Relaxed structures: amorphous SiO2/HfO2 with an oxide layer of 75% Nb and 25% In

Each slab has the added oxide between SiO2 below and HfO2 above. Learned potentials melted, quenched and relaxed it. DFT then relaxed only its middle, for up to 12 steps.

A slab (Hf24In2Nb6O114Si24), relaxed in r2SCAN:
170
Lattice="10.5 0 0 0 10.5 0 0 0 30" pbc="T T F"
O 4.976 3.59 5.464
O 7.311 4.863 5.516
O 5.118 6.359 5.524
O 6.064 8.851 5.576
O 5.819 0.955 5.665
O 8.28 0.032 5.797
O 0.345 1.408 5.843
O 8.697 2.614 5.77
O 3.318 1.573 5.942
Si 5.746 4.946 5.98
Si 4.845 2.131 6.216
O 3.46 8.271 6.179
Si 6.719 10.214 6.201
Si 9.296 1.217 6.346
Si 8.514 4.124 6.328
O 9.864 5.05 6.274
Si 5.002 7.804 6.254
Si 1.825 1.175 6.52
O 1.703 10.051 6.526
O 1.164 7.209 6.731
Si 2.095 8.552 7.006
Si 0.31 5.913 7.305
O 5.679 4.941 7.613
O 5.481 2.404 7.726
O 1.847 2.175 7.808
O 7.958 3.794 7.824
O 6.62 9.999 7.838
O 5.318 7.782 7.854
O 9.252 0.925 7.976
O 1.253 4.799 8.038
Si 6.4 3.652 8.297
O 9.771 6.56 8.331
O 2.117 8.838 8.605
Si 1.799 3.466 8.787
Si 5.643 9.071 8.787
O 8.858 8.914 9.005
O 4.357 10.012 9.105
Si 8.949 0.032 9.313
O 3.153 3.815 9.598
Si 9.487 7.485 9.672
Si 2.922 9.69 9.704
O 0.618 3.139 9.839
O 6.269 3.605 9.856
O 7.694 0.554 10.243
O 6.163 8.437 10.183
O 10.196 0.252 10.285
O 2.236 0.534 10.279
O 8.624 6.44 10.623
O 0.222 7.872 10.707
O 3.187 8.679 10.884
O 3.547 6.067 10.967
Si 3.262 4.487 11.083
Si 0.918 0.553 11.253
Si 0.537 3.408 11.426
Si 6.074 3.626 11.433
O 9.637 4.146 11.716
Si 7.147 0.753 11.768
Si 8.544 5.351 11.846
Si 3.414 7.424 11.822
Si 6.061 8.621 11.8
O 4.524 3.834 11.857
O 1.848 4.277 11.857
O 6.54 2.215 12.013
O 7.027 4.8 11.953
O 5.913 10.221 12.048
O 0.703 1.929 12.082
Si 0.718 8.272 12.242
O 1.109 9.854 12.306
O 4.859 7.763 12.501
O 7.481 8.238 12.463
O 2.049 7.406 12.699
O 8.273 0.567 12.934
O 8.745 5.932 13.342
O 10.102 8.111 13.351
Nb 8.341 7.63 14.063
Nb 8.361 0.885 14.837
O 9.622 2.171 14.92
O 6.69 7.368 14.868
O 6.614 1.628 15.011
O 8.678 9.446 15.133
O 3.671 0.646 15.602
Nb 4.978 1.856 16.006
O 9.205 7.06 15.962
O 4.149 3.428 16.133
O 3.695 5.964 16.184
In 5.401 7.153 16.41
O 1.456 4.122 16.53
In 10.464 2.677 16.729
O 4.018 8.631 16.75
Hf 2.534 9.812 16.691
O 8.637 0.592 16.808
O 0.884 8.644 16.955
O 9.277 4.381 17.139
O 6.707 5.283 17.085
O 1.3 1.03 17.209
Hf 9.097 9.202 17.156
Nb 2.948 4.769 17.281
Nb 8.537 5.983 17.306
O 7.372 7.908 17.526
O 5.557 1.657 17.744
O 9.925 6.913 18.605
O 4.218 4.022 18.711
O 2.354 6.228 18.659
O 2.496 9.909 18.749
O 10.073 2.204 18.782
O 5.175 6.576 18.916
Hf 1.219 7.976 18.924
O 10.367 9.767 18.918
O 2.09 2.788 19.048
Hf 6.149 4.624 18.967
O 7.809 9.849 18.951
Nb 1.274 1.135 19.187
O 5.32 9.773 19.17
Hf 6.553 0.982 19.357
O 7.341 3.032 19.43
O 7.699 5.906 19.406
Hf 6.514 8.12 19.417
Hf 9.125 2.722 20.443
Hf 3.73 6.301 20.435
Hf 3.546 3.061 20.519
Hf 9.268 6.448 20.532
O 2.67 8.072 20.457
Hf 3.809 9.805 20.486
Hf 9.152 9.836 20.527
O 2.651 1.02 20.666
O 7.997 1.016 20.823
O 5.192 1.25 20.841
O 7.986 8.105 20.796
O 0.039 1.082 20.916
O 5.282 4.617 20.902
O 9.957 4.569 20.856
O 0.07 8.046 20.875
O 2.646 4.692 20.977
O 5.154 8.054 21.021
O 9.312 2.849 22.609
O 4.061 2.853 22.61
O 4.063 6.346 22.605
O 9.31 6.351 22.605
O 4.06 9.862 22.602
O 9.309 9.861 22.601
O 6.586 2.848 22.799
O 1.336 2.851 22.808
O 1.333 6.348 22.802
O 6.584 6.344 22.805
O 6.583 9.847 22.802
O 1.333 9.852 22.798
Hf 0.217 1.101 23.093
Hf 5.467 1.098 23.091
Hf 0.219 4.597 23.096
Hf 5.468 4.594 23.096
Hf 0.221 8.101 23.089
Hf 5.473 8.096 23.092
Hf 2.804 2.849 24.196
Hf 8.051 2.845 24.191
Hf 2.805 6.348 24.187
Hf 8.056 6.345 24.19
Hf 8.056 9.849 24.187
Hf 2.804 9.853 24.186
O 1.652 1.098 24.62
O 4.094 1.101 24.564
O 6.9 1.098 24.616
O 9.343 1.097 24.566
O 1.655 4.602 24.622
O 4.096 4.6 24.568
O 6.903 4.593 24.621
O 9.343 4.6 24.564
O 1.658 8.101 24.61
O 4.097 8.102 24.557
O 6.909 8.096 24.617
O 9.348 8.102 24.558

A slab (Hf24In2Nb6O114Si24), relaxed in r2SCAN:
170
Lattice="10.5 0 0 0 10.5 0 0 0 31" pbc="T T F"
O 4.485 0.013 5.485
O 4.401 7.62 5.548
O 4.502 2.638 6.031
O 2.312 8.982 6.125
Si 3.951 9.093 6.084
O 3.802 5.15 6.227
Si 5.057 1.201 6.482
O 6.688 1.162 6.647
Si 4.222 6.594 6.828
O 2.048 3.235 6.859
Si 3.596 3.694 6.875
O 0.42 6.954 7.262
Si 1.615 8.083 7.334
O 8.996 0.065 7.534
O 10.227 4.294 7.485
O 4.698 9.013 7.548
O 5.656 6.439 7.571
O 2.917 7.122 7.743
O 8.428 6.353 7.76
Si 7.608 0.792 7.963
O 4.47 0.941 7.999
Si 0.862 3.185 7.96
Si 9.959 5.845 8.001
O 0.477 1.61 8.142
O 0.916 9.347 8.135
Si 10.395 0.1 8.396
O 4.059 3.789 8.423
Si 6.963 6.134 8.463
Si 5.059 10.08 8.695
O 8.03 2.126 8.834
O 6.933 4.547 8.753
O 6.671 10.283 8.862
O 1.39 3.783 9.386
Si 7.189 3.237 9.63
O 10.228 5.755 9.615
O 6.78 7.066 9.776
O 10.196 0.129 9.976
O 5.721 2.685 9.98
Si 4.408 3.656 9.989
O 4.588 9.826 10.224
O 4.67 5.256 10.303
Si 0.96 5.018 10.372
O 2.154 6.085 10.366
O 7.954 3.679 10.992
Si 3.559 6.081 11.144
O 3.535 3.219 11.283
Si 7.133 6.968 11.332
O 3.982 7.609 11.259
O 8.285 9.721 11.361
Si 9.879 10.057 11.415
O 8.682 6.974 11.54
Si 4.667 8.977 11.598
O 0.324 8.869 11.899
O 0.669 4.786 12.012
O 6.306 8.397 11.999
O 6.555 5.694 12.132
Si 7.143 4.171 12.309
O 9.835 0.752 12.522
O 5.885 3.206 12.539
O 3.39 5.492 12.621
Si 7.421 9.567 12.691
O 4.212 9.72 12.924
In 9.904 7.452 13.021
O 1.052 2.496 13.141
O 6.61 0.316 13.198
Nb 4.187 3.778 13.188
Si 0.998 4.074 13.47
O 8.13 4.045 13.552
Si 0.266 1.228 13.714
O 8.244 8.866 13.881
O 3.867 2.062 13.985
Hf 4.97 0.524 14.29
O 1.153 10.467 14.256
O 5.159 4.771 14.435
O 2.32 4.209 14.457
O 10.387 4.58 14.542
O 8.621 6.479 14.545
Si 8.798 4.886 14.729
O 0.161 7.926 14.897
O 9.925 1.747 15.03
Si 0.758 9.348 15.364
O 6.239 1.619 15.639
Hf 8.567 8.184 15.848
O 4.584 10.141 16.14
O 2.027 1.877 16.18
O 8.153 4.528 16.16
In 5.15 5.66 16.21
O 9.962 9.877 16.233
O 2.03 9.104 16.308
Nb 2.255 3.796 16.529
O 7.235 9.61 16.495
O 6.775 7.088 16.555
O 4.074 3.894 16.738
O 1.665 5.766 16.736
O 4.08 7.388 16.795
Nb 10.303 1.509 16.861
Nb 6.72 0.941 17.223
Hf 3.03 0.377 17.272
O 0.291 3.271 17.314
O 9.091 6.959 17.494
Hf 5.628 8.561 17.486
Nb 2.15 7.355 17.571
O 8.621 1.398 17.729
Nb 7.874 5.481 17.85
O 0.993 0.644 18.115
O 5.984 5.11 18.178
O 6.417 2.518 18.334
O 3.843 1.672 18.379
O 2.444 3.885 18.494
O 0.592 8.169 18.512
O 5.75 10.347 18.515
O 8.946 4.188 18.68
O 3.023 9.356 18.703
Hf 4.604 3.371 19.061
O 2.846 6.699 19.08
O 7.855 9.001 19.151
Hf 0.595 3.909 19.407
O 5.419 7.815 19.401
O 7.839 6.305 19.647
Hf 9.313 7.78 19.602
Hf 7.998 2.658 19.735
Hf 1.205 9.891 19.722
O 0.229 5.55 20.332
O 9.976 2.403 20.359
Hf 3.645 8.109 20.428
O 4.389 4.858 20.496
O 7.083 1.167 20.619
O 9.963 9.573 20.59
Hf 6.501 9.69 20.562
O 6.894 3.908 20.695
Hf 6.12 5.988 20.733
O 1.804 3.358 20.91
O 4.581 2.358 21.007
O 1.754 8.322 20.993
O 1.853 0.517 21.221
O 4.465 9.81 21.333
O 6.957 7.972 21.516
O 9.625 7.297 21.644
O 4.284 7.076 21.989
Hf 0.699 2.054 22.085
Hf 3.439 3.805 22.113
Hf 6.074 2.013 22.389
Hf 0.334 5.619 22.418
Hf 0.196 8.979 22.508
O 6.795 5.697 22.556
O 6.887 10.467 22.602
O 2.343 5.338 22.747
Hf 3.246 0.247 22.982
O 10.436 3.671 23.028
O 10.394 0.503 23.124
Hf 8.108 7.29 23.063
O 2.494 2.175 23.154
O 7.916 2.378 23.32
O 5.128 3.799 23.256
O 1.961 9.302 23.285
O 0.874 7.213 23.533
Hf 2.965 7.37 23.537
O 9.05 8.969 23.68
O 4.962 0.989 23.806
O 9.172 5.712 23.769
Hf 8.684 0.627 24.24
O 4.082 9.103 24.237
Hf 6.002 9.554 24.219
Hf 5.769 5.512 24.279
O 6.567 7.582 24.389
Hf 8.808 3.754 24.454
O 4.015 6.243 24.781
O 7.154 4.513 25.253
O 9.407 2.099 25.359
O 7.242 10.435 25.409

A slab (Hf24In2Nb6O114Si24), relaxed in r2SCAN:
170
Lattice="10.5 0 0 0 10.5 0 0 0 30" pbc="T T F"
O 0.985 2.749 5.437
O 1.237 5.369 5.563
O 4.037 5.784 5.635
O 2.121 0.061 5.811
O 10.129 0.573 5.812
O 2.299 7.861 5.789
O 9.185 4.072 6.019
Si 1.067 1.28 6.146
Si 0.334 4.105 6.134
O 6.572 4.59 6.122
Si 2.515 6.272 6.112
O 8.583 8.67 6.116
O 7.373 2.01 6.199
O 6.233 7.219 6.183
Si 5.492 5.781 6.449
Si 7.741 3.559 6.65
Si 1.964 9.177 6.686
Si 9.562 9.841 6.724
O 6.373 9.893 6.656
Si 7.108 8.425 6.815
Si 7.122 0.737 7.214
O 0.416 9.106 7.236
O 8.574 0.166 7.741
O 1.441 1.63 7.715
O 0.587 4.054 7.735
O 2.531 6.176 7.729
O 5.068 5.57 8.009
O 2.905 9.26 8.012
O 7.752 3.458 8.306
O 3.155 3.699 8.279
O 7.347 8.009 8.375
O 6.284 1.317 8.47
Si 1.657 3.068 8.451
Si 3.575 5.255 8.563
Si 7.045 2.465 9.385
O 3.307 0.902 9.451
Si 2.73 9.878 9.519
O 9.401 8.639 9.824
O 1.155 9.823 9.833
O 0.999 2.879 9.947
Si 7.846 8.232 9.885
O 3.747 5.63 10.107
O 6.198 3.506 10.299
O 7.825 1.527 10.486
O 9.57 4.715 10.569
O 7.031 9.416 10.647
O 7.793 6.801 10.661
Si 3.859 1.584 10.811
O 3.699 3.162 10.8
Si 0.118 9.05 10.77
O 3.378 9.274 10.94
O 5.36 0.999 11.043
Si 0.465 3.994 10.997
O 1.669 5.057 11.065
Si 6.881 0.413 11.267
Si 3.273 4.652 11.347
Si 8.591 5.657 11.479
O 0.735 7.74 11.544
Si 6.145 3.979 11.832
O 2.937 1.088 12.046
O 10.147 10.063 11.961
O 7.503 4.719 12.213
O 4.861 4.992 12.173
Si 3.2 10.021 12.423
O 0.28 3.484 12.566
O 9.463 6.235 12.701
O 7.102 0.423 12.867
O 2.837 4.158 12.972
Si 0.307 7.082 12.991
O 5.786 2.933 13.062
O 1.911 9.586 13.29
Si 0.303 9.775 13.418
O 4.466 10.015 13.392
O 1.402 6.196 13.801
O 10.311 8.319 13.944
Nb 4.444 4.155 14.088
Hf 5.722 0.84 14.205
Nb 1.034 4.107 14.183
O 10.349 0.413 14.445
O 4.287 2.486 14.938
O 10.119 4.78 15.122
O 5.337 5.464 15.062
O 1.399 2.483 15.189
O 2.801 4.646 15.349
O 6.873 1.895 15.598
O 5.778 9.983 15.774
In 2.379 6.556 16.112
O 9.496 2.488 16.161
O 3.471 8.329 16.191
Nb 0.033 0.829 16.275
Hf 2.868 2.824 16.649
Hf 9.441 5.933 16.623
O 0.484 7.131 16.605
O 7.729 4.349 16.657
O 7.761 7.051 16.684
O 3.566 0.855 16.759
O 0.815 9.751 16.83
Hf 6.128 5.55 16.948
Nb 7.856 2.441 16.98
Nb 4.369 9.712 17.029
O 8.802 0.258 17.142
O 4.608 4.02 17.261
O 1.414 4.281 17.398
O 1.125 1.706 17.739
In 7.767 8.924 17.808
O 5.551 7.009 18.149
O 2.389 6.917 18.306
O 6.407 1.931 18.438
Hf 1.108 8.557 18.401
O 9.61 5.083 18.461
O 5.808 9.713 18.472
O 9.616 7.865 18.621
O 9.313 2.482 18.729
O 2.98 2.704 18.792
Nb 0.489 3.496 18.787
O 2.965 9.766 18.764
O 6.492 4.715 18.963
Hf 4.957 3.309 19.092
Hf 2.417 0.909 19.726
O 8.052 9.986 19.715
O 0.62 10.167 19.681
Hf 6.325 0.582 19.989
Hf 9.501 0.864 20.018
Hf 5.878 6.325 19.986
Hf 9.671 6.396 19.99
O 0.941 4.796 20.139
Hf 2.637 6.069 20.072
O 4.231 4.828 20.181
O 4.477 1.595 20.404
O 0.79 2.133 20.416
O 7.775 7.006 20.471
O 0.909 7.387 20.475
O 7.755 1.86 20.633
O 4.199 7.357 20.573
O 9.562 0.799 22.147
O 2.552 0.796 22.154
O 6.061 0.799 22.151
O 2.55 6.048 22.155
O 6.059 6.053 22.151
O 9.557 6.052 22.158
O 6.057 3.324 22.344
O 9.556 3.326 22.345
O 6.064 8.576 22.342
O 2.555 3.32 22.354
O 2.565 8.573 22.35
O 9.567 8.574 22.35
Hf 0.803 2.206 22.637
Hf 4.307 2.208 22.639
Hf 7.809 2.208 22.633
Hf 0.814 7.456 22.644
Hf 4.314 7.459 22.637
Hf 7.813 7.459 22.638
Hf 2.555 4.791 23.739
Hf 6.059 4.793 23.733
Hf 9.556 4.792 23.739
Hf 2.565 10.042 23.739
Hf 6.066 10.041 23.734
Hf 9.567 10.044 23.735
O 0.808 0.831 24.108
O 4.31 0.833 24.107
O 7.818 0.833 24.102
O 0.808 6.081 24.116
O 4.306 6.083 24.105
O 7.805 6.085 24.111
O 0.802 3.639 24.166
O 4.31 3.643 24.164
O 7.805 3.642 24.161
O 0.818 8.889 24.171
O 4.32 8.891 24.165
O 7.813 8.892 24.163

A slab (Hf24In2Nb6O114Si24), relaxed in r2SCAN:
170
Lattice="10.5 0 0 0 10.5 0 0 0 29" pbc="T T F"
O 5.09 1.649 5.079
O 2.459 2.173 5.095
O 3.092 10.142 5.062
O 7.808 2.2 5.344
O 2.63 7.328 5.369
Si 3.602 1.123 5.564
O 6.095 4.151 5.606
O 10.441 2.784 5.659
O 9.418 0.23 5.822
Si 6.279 2.517 5.796
O 2.141 4.635 5.752
O 0.182 6.115 5.814
Si 3.26 8.761 5.912
Si 1.507 3.139 5.991
Si 9.194 1.832 6.121
Si 1.749 6.162 6.145
O 4.846 8.746 6.135
O 8.343 5.433 6.251
O 9.32 8.074 6.379
Si 6.777 5.261 6.596
O 6.265 6.781 6.551
O 7.219 9.412 6.674
Si 9.443 6.507 6.75
Si 8.832 9.543 6.775
Si 6.088 8.315 7.042
O 3.617 1.126 7.195
O 6.202 2.205 7.395
O 2.619 8.9 7.39
O 1.699 2.822 7.586
O 8.988 1.961 7.745
O 1.749 6.509 7.752
O 6.53 4.688 8.096
Si 3.077 2.262 8.222
O 4.138 3.494 8.322
O 9.324 9.931 8.274
O 9.465 6.393 8.382
Si 5.746 3.326 8.473
Si 2.61 7.685 8.464
O 5.972 8.357 8.674
O 3.969 6.852 8.778
Si 9.267 0.906 8.925
O 2.925 1.681 9.692
Si 5.075 7.543 9.713
O 0.087 1.206 9.812
O 8.009 0.901 9.915
O 5.99 2.661 9.892
O 2.141 8.347 9.895
Si 9.136 6.524 10.008
O 7.753 7.301 10.36
O 4.559 8.797 10.564
O 8.973 5.03 10.758
O 5.53 6.467 10.843
O 10.16 7.505 10.851
Si 3.065 8.923 11.13
Si 3.018 1.53 11.287
Si 0.287 1.018 11.426
Si 8.063 0.579 11.492
Si 5.891 2.478 11.477
O 3.066 10.46 11.564
Si 6.787 7.098 11.682
O 8.459 9.52 11.721
O 0.523 9.906 11.694
O 1.546 1.927 11.896
O 4.307 2.338 11.887
Si 9.911 8.734 11.916
O 6.627 1.108 11.998
O 6.739 3.768 11.959
O 9.351 1.401 12.113
Si 8.11 4.631 12.115
O 3.014 8.024 12.503
O 7.585 6.074 12.664
O 6.358 8.243 12.718
O 8.878 3.923 13.352
O 9.841 8.237 13.451
O 4.416 10.145 13.982
Nb 4.114 8.348 14.052
In 7.868 8.36 14.277
O 6.686 2.152 14.492
O 5.457 7.304 14.934
O 0.421 0.092 14.956
Nb 7.975 3.347 14.956
O 6.603 4.672 15.064
O 7.069 9.971 15.114
O 0.748 6.329 15.159
Hf 5.568 0.581 15.302
O 0.27 3.193 15.346
O 2.88 8.276 15.383
In 0.596 8.452 15.479
O 3.587 5.167 15.852
Nb 5.289 5.653 16.05
Nb 0.2 1.419 16.141
O 8.68 1.863 16.125
O 9.044 8.281 16.067
Nb 0.255 4.979 16.234
O 4.666 2.13 16.345
O 8.809 4.608 16.329
O 4.568 10.158 16.905
O 1.893 1.647 16.954
O 1.373 9.211 17.326
O 1.459 4.315 17.556
O 5.403 4.611 17.616
O 4.692 6.95 17.569
Nb 3.647 1.493 17.738
O 10.057 6.23 17.693
Hf 3.296 8.628 17.782
O 10.062 0.498 17.875
O 7.354 10.162 17.929
O 7.405 6.706 17.989
O 2.184 6.845 18.003
Hf 8.473 8.425 17.974
Hf 3.312 5.2 18.139
Hf 8.305 1.532 18.207
O 7.223 3.213 18.18
O 9.727 3.035 18.421
Hf 8.537 4.881 18.462
O 3.509 3.187 18.72
O 2.981 10.438 18.761
O 5.162 1.473 19.126
O 9.985 8.518 19.236
Hf 0.994 10.154 19.236
Hf 5.616 3.527 19.44
Hf 0.702 6.8 19.429
Hf 5.873 6.855 19.427
O 4.758 8.611 19.394
Hf 0.861 3.458 19.476
Hf 6.017 10.179 19.518
O 4.576 5.323 19.804
O 1.435 1.581 19.887
O 2.018 5.121 19.923
O 9.961 5.084 19.879
O 1.96 8.456 19.937
O 7.264 8.481 19.914
O 7.535 1.266 20.014
O 7.123 5.05 19.952
O 0.8 3.289 21.578
O 6.05 3.284 21.591
O 0.802 6.791 21.579
O 6.051 6.78 21.591
O 0.805 10.294 21.578
O 6.054 10.289 21.589
O 3.33 3.293 21.776
O 8.577 3.284 21.791
O 3.332 6.791 21.775
O 8.58 6.786 21.786
O 3.334 10.288 21.773
O 8.583 10.287 21.783
Hf 2.217 1.54 22.057
Hf 7.466 1.534 22.078
Hf 2.216 5.041 22.059
Hf 7.466 5.035 22.078
Hf 2.217 8.541 22.059
Hf 7.469 8.536 22.073
Hf 4.799 3.288 23.172
Hf 10.057 3.285 23.17
Hf 4.799 6.787 23.172
Hf 10.056 6.787 23.169
Hf 4.8 10.287 23.17
Hf 10.058 10.287 23.168
O 0.853 1.54 23.535
O 0.852 5.038 23.536
O 0.851 8.542 23.534
O 6.095 8.536 23.541
O 3.653 1.539 23.586
O 6.096 1.534 23.55
O 8.91 1.534 23.603
O 3.653 5.041 23.591
O 6.096 5.032 23.55
O 8.911 5.038 23.599
O 3.652 8.539 23.594
O 8.91 8.538 23.6

A slab (Hf24In2Nb6O114Si24), relaxed in r2SCAN:
170
Lattice="10.5 0 0 0 10.5 0 0 0 30" pbc="T T F"
O 4.387 8.602 5.419
O 2.157 7.042 5.559
O 7.006 9.18 5.585
O 1.742 9.541 5.638
O 4.971 0.527 5.83
O 9.665 8.575 5.847
Si 2.89 8.423 5.995
Si 5.517 9.542 6.136
O 10.315 5.756 6.239
O 5.868 2.868 6.274
O 2.182 4.626 6.299
O 7.888 6.806 6.343
O 10.125 0.453 6.367
O 8.047 4.34 6.444
Si 8.16 8.385 6.418
Si 1.388 6 6.537
Si 0.329 9.527 6.457
O 3.144 2.26 6.582
Si 4.702 1.822 6.741
O 0.4 2.81 6.758
Si 8.85 5.644 6.908
Si 1.938 3.24 7.062
Si 7.188 3.207 7.166
Si 9.874 1.693 7.339
O 8.286 2.009 7.321
O 3.113 8.473 7.612
O 5.635 9.435 7.749
O 8.072 8.752 8.012
O 0.643 9.047 7.995
O 1.496 6.551 8.068
O 4.987 1.571 8.333
O 8.966 5.626 8.531
Si 1.843 8.073 8.536
O 1.97 3.516 8.647
O 6.578 3.609 8.635
O 10.328 1.296 8.824
Si 6.776 9.222 8.876
O 2.344 0.608 9.137
Si 5.446 2.706 9.432
O 6.047 8.038 9.685
O 7.261 10.45 9.789
Si 1.052 1.15 9.958
O 4.148 3.475 9.973
In 3.573 9.79 9.968
Si 2.536 3.619 10.133
Si 9.014 5.718 10.123
O 2.224 8.214 10.074
O 10.217 6.74 10.502
O 7.558 6.155 10.647
O 5.986 1.963 10.739
O 1.595 2.476 10.806
O 9.355 4.28 10.779
O 2.422 5.031 10.938
Si 6.263 7.035 10.956
Si 7.201 0.955 11.083
O 4.882 6.218 11.111
O 0.725 0.149 11.204
O 8.475 1.913 11.298
O 4.72 9.821 11.515
Si 3.586 5.696 11.949
Si 8.748 3.377 11.972
Nb 0.796 6.995 12.061
O 6.572 7.984 12.208
O 6.994 0.08 12.414
O 2.688 6.937 12.524
Si 5.886 9.404 12.544
O 7.46 4.128 12.617
O 0.203 8.639 12.699
Si 0.776 10.168 12.768
O 4.05 4.643 13.042
O 10.487 5.884 13.143
O 9.831 3.105 13.158
O 2.242 10.006 13.465
O 10.366 0.593 13.686
O 5.209 9.27 13.989
Si 6.959 4.56 14.119
Si 9.632 1.893 14.29
O 6.622 6.048 14.548
O 8.101 1.64 14.631
O 5.848 3.488 14.671
O 1.871 4.612 14.765
Nb 3.503 9.256 14.754
Nb 3.6 4.068 14.908
In 10.356 4.774 15.044
O 8.228 4.289 15.191
O 3.339 2.352 15.442
O 10.36 2.556 15.597
O 3.189 7.673 15.62
O 7.395 8.273 15.699
O 9.717 6.537 15.969
Hf 7.078 2.579 16.122
O 3.88 10.303 16.112
O 4.119 4.992 16.429
Hf 7.561 6.256 16.46
O 9.433 10.307 16.547
O 6.747 0.491 16.755
Nb 7.892 9.418 16.987
O 1.554 0.785 17.255
Hf 3.365 1.431 17.323
O 5.361 2.359 17.265
O 6.691 4.489 17.257
Hf 10.254 1.463 17.423
O 1.653 5.995 17.397
O 5.553 6.95 17.376
Nb 3.724 6.972 17.471
O 8.981 5.183 17.826
O 8.164 2.35 17.904
Nb 10.407 6.65 17.902
O 8.237 7.661 18.015
O 3.186 3.208 18.263
Hf 5.003 4.2 18.3
O 0.308 8.408 18.381
O 3.443 8.475 18.438
O 0.491 3.049 18.559
Hf 6.388 1.145 18.699
O 7.179 9.783 18.901
O 4.463 0.572 18.969
O 3.691 5.64 19.008
Hf 1.849 4.577 19.141
O 9.961 0.585 19.291
Hf 8.047 4.174 19.315
O 0.266 5.767 19.535
O 6.198 3.096 19.621
O 7.126 5.897 19.752
Hf 7.255 7.882 19.968
Hf 0.332 9.376 20.125
O 1.844 0.436 20.234
Hf 3.615 9.607 20.218
Hf 0.442 2.042 20.365
O 9.15 3.103 20.628
O 5.415 8.568 20.611
O 1.927 3.352 20.704
O 2.041 8.442 20.696
O 9.05 8.454 20.665
O 0.273 4.628 22.341
O 3.773 4.629 22.343
O 7.275 4.625 22.342
O 0.281 9.879 22.337
O 3.78 9.874 22.338
O 7.274 9.878 22.34
O 0.274 2.103 22.535
O 3.776 2.101 22.529
O 7.272 2.1 22.533
O 3.774 7.349 22.539
O 7.278 7.347 22.53
O 0.27 7.352 22.536
Hf 2.025 3.218 22.822
Hf 5.523 3.22 22.824
Hf 9.022 3.218 22.824
Hf 2.023 8.465 22.821
Hf 5.527 8.466 22.822
Hf 9.024 8.468 22.821
Hf 0.275 0.63 23.922
Hf 3.777 0.63 23.92
Hf 7.273 0.632 23.924
Hf 0.269 5.88 23.927
Hf 3.771 5.88 23.929
Hf 7.274 5.882 23.926
O 2.028 1.776 24.345
O 2.022 4.584 24.297
O 5.521 4.588 24.299
O 9.022 4.588 24.297
O 5.527 7.029 24.349
O 2.028 9.834 24.293
O 5.528 9.837 24.295
O 9.028 9.841 24.289
O 5.522 1.781 24.352
O 9.022 1.781 24.351
O 2.018 7.027 24.351
O 9.02 7.032 24.356
